Relaxed structures from a DFT study of CH2CHC adsorbed on Si-terminated hexagonal MoSi2(10-11)

They can include metastable forms and reference structures, such as a clean host or a free molecule. Learned potentials proposed many of the starting structures, and made any amorphous part.

A slab (C3H3Mo18Si42), relaxed in rev-vdW-DF2 with the first 27 atoms held:
66
Lattice="10.3614 0 0 -1.1248 10.3002 0 0 0 22.5" pbc="T T F"
Si 4.466 0.665 6
Si 9.451 2.389 6.018
Si 7.545 4.098 6
Si 2.169 5.822 6.018
Si 0.262 7.532 6
Si 5.248 9.255 6.018
Si 1.502 1.751 6.596
Si 4.58 5.184 6.596
Si 7.659 8.617 6.596
Si 7.383 1.099 7.139
Mo 5.476 2.832 7.148
Si 0.1 4.532 7.139
Mo 8.555 6.265 7.148
Si 3.179 7.965 7.139
Mo 1.273 9.699 7.148
Mo 9.818 0.487 7.717
Mo 2.536 3.92 7.717
Mo 5.614 7.354 7.717
Si 3.408 1.566 8.296
Mo 8.417 3.292 8.287
Si 6.487 4.999 8.296
Mo 1.134 6.726 8.287
Si -0.796 8.433 8.296
Mo 4.213 10.159 8.287
Si 0.491 2.657 8.839
Si 3.57 6.09 8.839
Si 6.649 9.524 8.839
Si 1.404 0.365 9.361
Si 6.355 2.102 9.424
Si 4.471 3.802 9.352
Si 9.425 5.56 9.407
Si 7.546 7.24 9.393
Si 2.161 8.961 9.418
Si 8.739 1.477 10.092
Si 1.469 4.911 10.076
Si 4.56 8.335 10.069
Mo 2.299 2.555 10.542
Mo 5.444 5.974 10.471
Mo 8.502 9.441 10.52
Si 4.28 0.827 10.559
Si 7.352 4.21 10.635
Si 0.087 7.672 10.586
Mo 9.778 3.632 11.048
Mo 6.709 0.161 11.179
Mo 2.521 7.037 11.175
Mo 5.229 3.046 11.592
Mo 8.358 6.46 11.622
Mo 1.086 9.881 11.602
Si 3.437 4.723 11.73
Si 0.35 1.214 11.765
Si 6.407 8.044 11.856
Si 3.487 9.263 12.225
Si 7.517 2.334 12.337
Si 0.428 5.761 12.269
Si 3.315 1.679 12.783
Si 6.269 5.126 12.839
Si -0.846 8.492 12.783
Si 7.458 10.075 12.814
Si 4.522 6.801 12.861
C 10.025 2.465 12.968
Si 1.221 3.502 12.968
C 8.798 2.25 13.813
C 8.762 0.839 14.411
H 8.622 3.055 14.548
H 9.677 0.6 14.977
H 7.878 0.663 15.045

A slab (C3H3Mo18Si42), relaxed in rev-vdW-DF2 with the first 27 atoms held:
66
Lattice="10.3614 0 0 -1.1248 10.3002 0 0 0 22.5" pbc="T T F"
Si 4.466 0.665 6
Si 9.451 2.389 6.018
Si 7.545 4.098 6
Si 2.169 5.822 6.018
Si 0.262 7.532 6
Si 5.248 9.255 6.018
Si 1.502 1.751 6.596
Si 4.58 5.184 6.596
Si 7.659 8.617 6.596
Si 7.383 1.099 7.139
Mo 5.476 2.832 7.148
Si 0.1 4.532 7.139
Mo 8.555 6.265 7.148
Si 3.179 7.965 7.139
Mo 1.273 9.699 7.148
Mo 9.818 0.487 7.717
Mo 2.536 3.92 7.717
Mo 5.614 7.354 7.717
Si 3.408 1.566 8.296
Mo 8.417 3.292 8.287
Si 6.487 4.999 8.296
Mo 1.134 6.726 8.287
Si -0.796 8.433 8.296
Mo 4.213 10.159 8.287
Si 0.491 2.657 8.839
Si 3.57 6.09 8.839
Si 6.649 9.524 8.839
Si 7.546 7.252 9.322
Si 1.385 0.374 9.37
Si 6.368 2.088 9.414
Si 4.47 3.807 9.372
Si 9.448 5.524 9.405
Si 2.154 8.965 9.418
Si 8.782 1.47 10.085
Si 1.483 4.915 10.068
Si 4.556 8.34 10.068
Mo 2.332 2.562 10.491
Mo 5.461 5.987 10.524
Mo 8.512 9.403 10.505
Si 4.282 0.838 10.568
Si 7.338 4.253 10.563
Si 0.061 7.666 10.578
Mo 6.717 0.202 11.188
Mo 9.76 3.656 11.169
Mo 2.503 7.075 11.173
Mo 5.229 3.04 11.61
Mo 8.274 6.48 11.551
Mo 1.076 9.931 11.589
Si 6.42 8.157 11.797
Si 0.305 1.295 11.853
Si 3.302 4.694 11.874
Si 7.655 2.419 12.204
Si 3.461 9.299 12.216
Si 0.298 5.874 12.372
Si 3.204 1.72 12.822
Si 4.506 6.931 12.838
Si 7.707 10.278 12.847
Si 1.471 3.456 12.887
Si 5.899 5.017 12.947
Si -0.716 8.816 12.95
C 9.453 6.959 13.396
C 8.173 6.688 13.941
H 8.16 4.523 14.04
C 7.496 5.392 14.15
H 7.644 7.542 14.385
H 6.982 5.37 15.125

A slab (C3H3Mo18Si42), relaxed in rev-vdW-DF2 with the first 27 atoms held:
66
Lattice="10.3614 0 0 -1.1248 10.3002 0 0 0 22.5" pbc="T T F"
Si 4.466 0.665 6
Si 9.451 2.389 6.018
Si 7.545 4.098 6
Si 2.169 5.822 6.018
Si 0.262 7.532 6
Si 5.248 9.255 6.018
Si 1.502 1.751 6.596
Si 4.58 5.184 6.596
Si 7.659 8.617 6.596
Si 7.383 1.099 7.139
Mo 5.476 2.832 7.148
Si 0.1 4.532 7.139
Mo 8.555 6.265 7.148
Si 3.179 7.965 7.139
Mo 1.273 9.699 7.148
Mo 9.818 0.487 7.717
Mo 2.536 3.92 7.717
Mo 5.614 7.354 7.717
Si 3.408 1.566 8.296
Mo 8.417 3.292 8.287
Si 6.487 4.999 8.296
Mo 1.134 6.726 8.287
Si -0.796 8.433 8.296
Mo 4.213 10.159 8.287
Si 0.491 2.657 8.839
Si 3.57 6.09 8.839
Si 6.649 9.524 8.839
Si 1.386 0.361 9.378
Si 6.355 2.114 9.432
Si 4.469 3.801 9.386
Si 9.439 5.521 9.415
Si 7.558 7.232 9.374
Si 2.16 8.978 9.412
Si 1.482 4.888 10.042
Si 4.553 8.331 10.019
Si 8.762 1.476 10.072
Mo 2.36 2.536 10.477
Mo 5.43 6.003 10.489
Si 0.094 7.67 10.499
Si 4.289 0.809 10.624
Si 7.362 4.259 10.588
Mo 8.469 9.406 10.59
Mo 6.709 0.19 11.123
Mo 9.793 3.633 11.136
Mo 2.518 7.016 11.151
Mo 5.277 3.071 11.636
Mo 8.356 6.46 11.627
Mo 1.091 9.898 11.615
Si 0.423 1.313 11.839
Si 3.309 4.617 11.807
Si 6.432 8.071 11.758
Si 0.417 5.788 12.205
Si 3.402 9.114 12.221
Si 7.685 2.432 12.275
Si -0.666 8.378 12.709
Si 8.801 0.319 12.772
Si 3.208 1.744 12.838
Si 6.334 5.204 12.833
Si 1.444 3.431 12.874
Si 4.411 6.688 12.852
C 5.139 8.983 12.959
C 5.635 9.858 13.935
H 6.092 0.329 14.338
C 7.028 9.837 14.422
H 7.432 8.827 14.579
H 8.34 0.187 15.283
